Relaxed structures from a DFT study of an N vacancy near the interface of Si3N4 on Si(001)

They can include metastable forms and reference structures, such as a clean host or a free molecule. Learned potentials proposed many of the starting structures, and made any amorphous part.

A reaction's end (H20N71Si163, charge +1), relaxed in HSE06:
254
Lattice="11.5491 0 0 0 11.5491 0 0.5542 0.4135 28.1478" pbc="T T T"
N 6.856 3.53 0.025
Si 6.559 8.942 0.046
N 11.4 5.007 0.092
N 6.533 10.631 0.104
H 0.093 5.975 0.262
N 4.041 3.927 0.469
N 4.148 0.204 0.573
Si 9.696 0.451 0.798
Si 9.924 4.541 0.985
Si 9.715 8.466 0.969
Si 2.483 3.462 1.155
Si 5.644 3.795 1.22
Si 2.541 11.514 1.246
Si 2.819 7.724 1.348
Si 5.638 11.405 1.412
Si 5.212 7.826 1.56
Si 9.961 2.357 2.221
Si 2.128 5.661 2.35
Si 9.772 6.383 2.371
Si 5.888 5.801 2.515
Si 9.63 10.202 2.483
Si 5.989 1.909 2.578
Si 2.166 9.637 2.59
Si 2.266 1.802 2.71
Si 5.719 9.675 2.934
Si 8.032 2.156 3.728
Si 0.184 6.051 3.703
Si 0.197 2.143 3.791
Si 7.877 6.047 3.774
Si 0.099 9.882 3.772
Si 3.967 5.769 3.891
Si 7.827 9.847 3.957
Si 4.145 1.928 4.06
Si 3.844 9.736 4.227
Si 0.179 4.106 5.112
Si 7.928 4.075 5.118
Si 0.166 7.924 5.143
Si 0.162 0.222 5.199
Si 7.893 0.268 5.23
Si 7.854 7.884 5.243
Si 4.046 3.925 5.305
Si 3.95 7.698 5.318
Si 4.005 0.123 5.501
Si 9.826 4.057 6.519
Si 9.808 0.178 6.606
Si 2.06 4.03 6.564
Si 6.02 4.031 6.562
Si 2.021 7.847 6.613
Si 5.93 7.838 6.599
Si 9.809 7.857 6.555
Si 2.011 0.203 6.692
Si 6.013 0.186 6.689
Si 9.81 2.15 7.919
Si 9.81 5.948 7.938
Si 5.977 2.148 7.982
Si 2.037 2.155 7.988
Si 2.052 5.932 7.959
Si 5.967 5.932 7.959
Si 2.065 9.767 7.976
Si 5.97 9.755 7.975
Si 9.804 9.767 7.953
Si 4.007 2.156 9.296
Si 7.908 2.152 9.319
Si 7.885 5.95 9.313
Si 11.709 5.934 9.337
Si 4.007 5.958 9.285
Si 7.882 9.739 9.341
Si 4.017 9.775 9.306
Si 11.684 2.152 9.35
Si 11.714 9.745 9.352
Si 4.014 0.187 10.595
Si 7.888 0.184 10.601
Si 11.712 0.176 10.625
Si 3.998 4.073 10.681
Si 7.878 4.069 10.715
Si 11.713 4.063 10.742
Si 4.013 7.847 10.699
Si 7.869 7.82 10.74
Si 11.724 7.818 10.747
Si 5.948 0.223 11.921
Si 2.1 0.206 11.954
Si 5.914 4.088 12.044
Si 9.795 11.674 11.965
Si 2.109 4.082 12.094
Si 9.795 4.077 12.09
Si 2.117 7.832 12.12
Si 5.916 7.831 12.102
Si 9.793 7.786 12.106
Si 2.139 2.105 13.348
Si 5.881 2.127 13.311
Si 9.801 2.063 13.262
Si 2.073 9.858 13.326
Si 5.978 9.873 13.279
Si 9.794 9.761 13.352
Si 2.138 5.931 13.598
Si 5.882 5.916 13.562
Si 9.799 5.922 13.592
Si 7.853 2.024 14.528
Si 11.72 2.031 14.588
Si 4.046 10.024 14.569
Si 7.865 9.743 14.681
Si 11.708 9.783 14.708
Si 4.021 2.19 14.781
Si 7.812 5.852 14.924
Si 11.759 5.93 14.982
Si 4.023 5.923 15.111
Si 7.86 11.726 15.925
Si 4.122 8.22 15.969
Si 11.64 11.731 16.01
Si 4.019 0.284 16.123
Si 7.859 3.744 16.078
Si 11.697 3.798 16.093
Si 7.782 7.874 16.153
Si 11.843 7.984 16.24
Si 3.988 3.8 16.559
H 9.635 9.82 17.143
Si 9.695 0.682 17.286
Si 9.782 3.149 17.287
Si 9.756 8.327 17.308
Si 2.356 8.689 17.387
Si 6.041 11.706 17.382
Si 1.987 11.799 17.381
Si 5.911 8.533 17.457
Si 6.166 3.204 17.639
Si 1.792 3.32 17.715
N 6.092 10.134 18.17
N 2.107 10.26 18.25
N 6.298 1.552 18.462
N 1.611 1.651 18.473
N 2.772 7.455 18.559
N 5.652 7.383 18.741
H 6.385 6.686 18.822
N 9.778 3.98 18.889
N 1.31 4.543 18.928
H 11.587 7.253 18.913
H 6.839 10.097 18.871
N 6.617 4.313 18.957
H 4.083 11.52 19.194
H 3.95 0.665 19.432
N 3.997 5.104 19.428
Si 4.18 6.838 19.399
Si 9.954 11.16 19.402
N 11.167 9.905 19.468
Si 1.363 7.383 19.55
Si 9.858 8.719 19.618
Si 8.196 4.06 19.684
Si 11.31 4.253 19.747
Si 1.28 10.175 19.788
Si 0.789 1.39 20.034
N 8.784 10.076 20.125
Si 6.378 1.683 20.223
Si 5.324 4.265 20.176
Si 2.442 4.931 20.226
N 10.698 0.858 20.254
H 10.083 1.632 20.476
N 0.508 2.94 20.65
N 1.679 8.773 20.569
N 7.758 2.638 20.653
N 5.001 2.655 20.688
N 1.74 6.363 20.823
N 1.664 11.596 20.824
H 4.059 10.261 20.87
N 9.324 7.763 20.988
H 6.184 8.7 20.99
N 8.381 5.054 21.095
N 4.169 7.164 21.186
N 10.945 5.065 21.267
N 5.963 0.555 21.515
Si 2.601 7.736 21.537
H 6.548 5.679 21.585
Si 8.389 9.217 21.596
N 5.762 5.043 21.654
Si 9.594 6.153 21.686
N 6.661 9.223 21.721
N 3.068 4.397 21.781
N 4.025 10.347 21.887
Si 11.234 3.487 22.027
Si 8.281 3.597 22.007
Si 4.798 1.744 22.158
Si 4.308 5.714 22.202
Si 2.697 11.402 22.226
Si 5.746 10.555 22.304
N 9.773 2.776 22.37
H 11.601 8.736 22.474
Si 2.485 3.225 22.839
H 11.024 11.593 22.802
N 11.32 7.956 23.054
N 2.428 8.089 23.123
N 0.831 3.014 23.192
N 8.989 9.539 23.228
N 9.29 6.416 23.42
N 7.991 3.801 23.717
N 5.356 1.96 23.811
Si 9.828 8.081 23.83
N 2.142 10.87 23.806
N 10.901 11.529 23.811
N 8.219 0.941 23.859
Si 9.105 2.409 23.901
N 4.231 5.926 23.908
Si 1.12 7.432 23.936
N 6.081 10.789 24.005
N 1.382 5.786 24.099
H 4.45 7.916 24.236
Si 9.234 11.075 24.182
Si 2.692 9.242 24.339
Si 6.581 0.853 24.441
N 3.084 3.507 24.372
Si 8.401 5.322 24.487
H 0.629 5.285 24.566
N 4.321 8.811 24.695
Si 11.995 2.739 24.84
Si 2.846 5.207 24.761
Si 0.802 11.551 24.776
N 7.047 6.283 24.891
Si 5.504 5.62 25.021
N 10.292 2.525 25.052
Si 4.458 2.765 25.089
N 1.412 8.447 25.322
Si 5.583 9.748 25.302
N 1.308 1.487 25.529
N 10.104 8.402 25.55
N 5.23 4.117 25.779
N 8.801 10.829 25.849
N 11.961 4.085 25.887
N 9.125 4.883 26.014
N 11.901 10.719 26.141
N 6.565 1.001 26.176
Si 10.318 3.725 26.249
N 3.918 1.715 26.329
N 6.984 8.826 26.28
Si 11.662 9.046 26.26
Si 6.774 7.06 26.448
Si 8.82 9.22 26.357
N 2.824 5.319 26.489
N 4.742 10.566 26.506
N 5.199 6.492 26.562
Si 5.035 0.612 27.009
Si 2.304 1.708 26.961
H 4.061 10.011 27.004
Si 7.993 11.932 27.029
Si 4.451 5.04 27.077
Si 1.421 4.561 27.166
H 10.283 3.231 27.625
Si 8.586 5.075 27.687
N 7.798 6.578 27.69
Si 11.987 11.077 27.828
N 9.025 1.321 27.893
N 2.063 3.175 27.942
N 11.593 9.256 28.017
N 2.025 11.879 28.006
H 7.749 2.977 28.12
H 8.386 7.311 28.074
H 2.997 8.324 28.065
N 8.839 8.998 28.062

A reaction's end (H20N71Si163, charge +1), relaxed in HSE06:
254
Lattice="11.5491 0 0 0 11.5491 0 0.5542 0.4135 28.1478" pbc="T T T"
N 6.869 3.534 0.037
Si 6.559 8.937 0.047
N 11.416 5.012 0.136
N 6.525 10.623 0.1
H 0.149 5.96 0.35
N 4.052 3.91 0.473
N 4.141 0.214 0.552
Si 9.7 0.452 0.796
Si 9.923 4.56 1
Si 9.72 8.479 0.963
Si 2.494 3.445 1.155
Si 5.652 3.792 1.227
Si 2.534 11.517 1.224
Si 2.819 7.718 1.347
Si 5.628 11.407 1.399
Si 5.211 7.824 1.561
Si 9.956 2.364 2.219
Si 2.135 5.652 2.353
Si 9.774 6.4 2.38
Si 5.89 5.802 2.519
Si 9.637 10.208 2.483
Si 5.987 1.904 2.578
Si 2.165 9.639 2.575
Si 2.262 1.791 2.709
Si 5.713 9.679 2.927
Si 8.03 2.153 3.728
Si 0.19 6.053 3.704
Si 0.193 2.143 3.788
Si 7.878 6.053 3.777
Si 0.103 9.882 3.77
Si 3.97 5.769 3.895
Si 7.824 9.852 3.949
Si 4.143 1.924 4.058
Si 3.838 9.738 4.221
Si 0.179 4.106 5.111
Si 7.928 4.076 5.115
Si 0.169 7.925 5.143
Si 0.162 0.222 5.197
Si 7.893 0.268 5.23
Si 7.851 7.891 5.242
Si 4.045 3.923 5.304
Si 3.948 7.702 5.317
Si 4.004 0.121 5.5
Si 9.825 4.057 6.517
Si 9.808 0.177 6.604
Si 2.06 4.03 6.564
Si 6.02 4.031 6.56
Si 2.021 7.848 6.615
Si 5.928 7.842 6.599
Si 9.809 7.86 6.552
Si 2.01 0.203 6.691
Si 6.013 0.185 6.689
Si 9.81 2.15 7.916
Si 9.809 5.949 7.934
Si 5.977 2.148 7.981
Si 2.036 2.155 7.988
Si 2.052 5.932 7.96
Si 5.966 5.934 7.957
Si 2.064 9.768 7.977
Si 5.97 9.756 7.978
Si 9.804 9.767 7.953
Si 4.008 2.157 9.294
Si 7.909 2.152 9.317
Si 11.683 2.152 9.349
Si 11.707 5.933 9.336
Si 4.008 5.959 9.285
Si 7.885 5.951 9.311
Si 7.883 9.739 9.342
Si 4.016 9.776 9.307
Si 11.712 9.745 9.354
Si 4.015 0.189 10.594
Si 7.889 0.186 10.601
Si 11.71 0.177 10.625
Si 4 4.072 10.68
Si 7.881 4.069 10.712
Si 11.711 4.062 10.74
Si 4.013 7.848 10.7
Si 7.87 7.821 10.742
Si 11.722 7.817 10.746
Si 5.949 0.225 11.919
Si 2.099 0.208 11.952
Si 5.918 4.087 12.042
Si 9.794 11.677 11.968
Si 2.108 4.081 12.09
Si 9.794 4.075 12.092
Si 2.115 7.831 12.118
Si 5.917 7.832 12.102
Si 9.794 7.787 12.111
Si 2.136 2.106 13.347
Si 5.884 2.128 13.31
Si 9.798 2.063 13.27
Si 2.072 9.859 13.321
Si 5.982 9.876 13.278
Si 9.797 9.764 13.355
Si 2.136 5.929 13.594
Si 5.885 5.914 13.559
Si 9.801 5.92 13.595
Si 7.849 2.018 14.539
Si 11.72 2.035 14.593
Si 4.045 10.021 14.561
Si 7.868 9.744 14.683
Si 11.713 9.794 14.71
Si 4.02 2.194 14.775
Si 7.812 5.848 14.925
Si 11.762 5.93 14.985
Si 4.022 5.918 15.101
Si 7.863 11.719 15.941
Si 4.135 8.211 15.953
Si 11.649 11.741 16.022
Si 4.015 0.284 16.109
Si 7.847 3.741 16.085
Si 11.695 3.798 16.103
Si 7.787 7.872 16.151
Si 11.855 7.992 16.232
Si 3.972 3.801 16.556
H 9.638 9.83 17.125
Si 9.703 0.692 17.299
Si 9.773 3.151 17.289
Si 9.766 8.338 17.291
Si 2.004 0.264 17.391
Si 2.379 8.687 17.372
Si 6.02 11.678 17.372
Si 5.912 8.514 17.455
Si 6.133 3.206 17.635
Si 1.788 3.322 17.734
N 6.072 10.115 18.175
N 2.155 10.265 18.234
N 6.245 1.533 18.447
N 1.635 1.655 18.505
N 2.78 7.455 18.551
N 5.654 7.349 18.725
H 6.371 6.633 18.779
N 9.764 3.974 18.89
N 1.295 4.536 18.942
H 11.592 7.305 18.883
H 6.824 10.084 18.87
N 6.58 4.286 18.971
N 3.981 5.08 19.428
Si 4.181 6.817 19.395
N 11.2 9.91 19.432
Si 9.992 11.172 19.416
Si 1.364 7.413 19.532
Si 9.886 8.725 19.597
Si 8.178 4.052 19.677
Si 11.296 4.245 19.756
Si 1.312 10.18 19.755
Si 0.834 1.4 20.083
N 8.825 10.084 20.128
Si 6.396 1.646 20.181
Si 5.293 4.238 20.21
Si 2.423 4.957 20.243
N 10.753 0.833 20.306
H 10.143 1.588 20.602
N 7.744 2.627 20.638
N 1.706 8.795 20.567
N 5.006 2.601 20.736
N 0.495 2.95 20.698
N 1.697 6.389 20.802
N 1.736 11.567 20.809
H 4.113 9.833 20.854
N 9.35 7.762 20.965
H 6.234 8.575 21.02
N 8.35 5.051 21.088
N 10.908 5.08 21.248
N 4.161 7.165 21.169
N 6.069 0.472 21.481
Si 2.591 7.722 21.534
H 6.538 5.653 21.583
Si 8.433 9.204 21.583
N 5.74 5.035 21.671
Si 9.57 6.155 21.669
N 6.716 9.143 21.712
N 3.053 4.514 21.806
N 4.098 10.135 21.824
Si 11.173 3.53 22.048
Si 8.253 3.593 22.003
H 2.572 2.103 22.148
Si 5.023 1.67 22.164
Si 4.29 5.735 22.216
Si 2.744 11.132 22.156
Si 5.783 10.463 22.267
H 3.669 0.869 22.379
N 9.733 2.759 22.36
H 11.604 8.728 22.483
Si 2.343 3.363 22.826
H 11.02 11.609 22.77
N 11.32 7.949 23.061
N 2.426 8.05 23.13
N 9.008 9.54 23.221
N 0.699 3.263 23.287
N 9.271 6.42 23.405
N 7.971 3.806 23.715
N 5.387 1.958 23.809
Si 9.826 8.075 23.83
N 2.16 10.8 23.767
N 10.914 11.54 23.78
N 8.215 0.927 23.852
Si 9.081 2.411 23.904
N 4.233 5.951 23.928
Si 1.109 7.416 23.949
N 6.068 10.762 23.979
N 1.374 5.787 24.159
Si 9.251 11.074 24.172
N 3.066 3.535 24.344
H 4.456 7.87 24.268
Si 6.59 0.816 24.447
Si 2.701 9.191 24.358
Si 8.389 5.329 24.484
H 0.624 5.268 24.606
N 4.327 8.772 24.716
Si 0.823 11.547 24.733
Si 2.853 5.215 24.786
Si 11.939 2.765 24.865
N 7.041 6.293 24.895
Si 5.502 5.623 25.03
N 10.242 2.508 25.085
Si 4.431 2.781 25.052
N 1.415 8.432 25.333
Si 5.579 9.731 25.298
N 1.308 1.498 25.475
N 10.104 8.398 25.549
N 5.219 4.111 25.77
N 8.809 10.826 25.841
N 11.915 4.062 25.97
N 9.107 4.897 26.013
N 11.916 10.722 26.108
N 6.566 0.98 26.169
N 3.913 1.708 26.286
Si 10.266 3.711 26.28
N 6.983 8.825 26.281
Si 11.663 9.05 26.25
Si 8.822 9.218 26.354
N 2.821 5.314 26.515
Si 6.771 7.059 26.457
N 4.732 10.565 26.488
N 5.204 6.478 26.581
Si 2.302 1.713 26.927
Si 5.025 0.612 26.988
H 4.055 10.01 26.992
Si 7.994 11.918 27.029
Si 4.451 5.026 27.084
Si 1.415 4.558 27.196
H 10.155 3.222 27.651
Si 8.589 5.09 27.693
N 7.795 6.588 27.703
Si 11.986 11.089 27.798
N 9.015 1.304 27.904
N 2.077 3.162 27.941
N 11.588 9.277 28.002
N 2.025 11.884 27.976
H 7.76 2.981 28.125
H 8.39 7.319 28.077
H 2.997 8.314 28.063
N 8.841 9.002 28.06
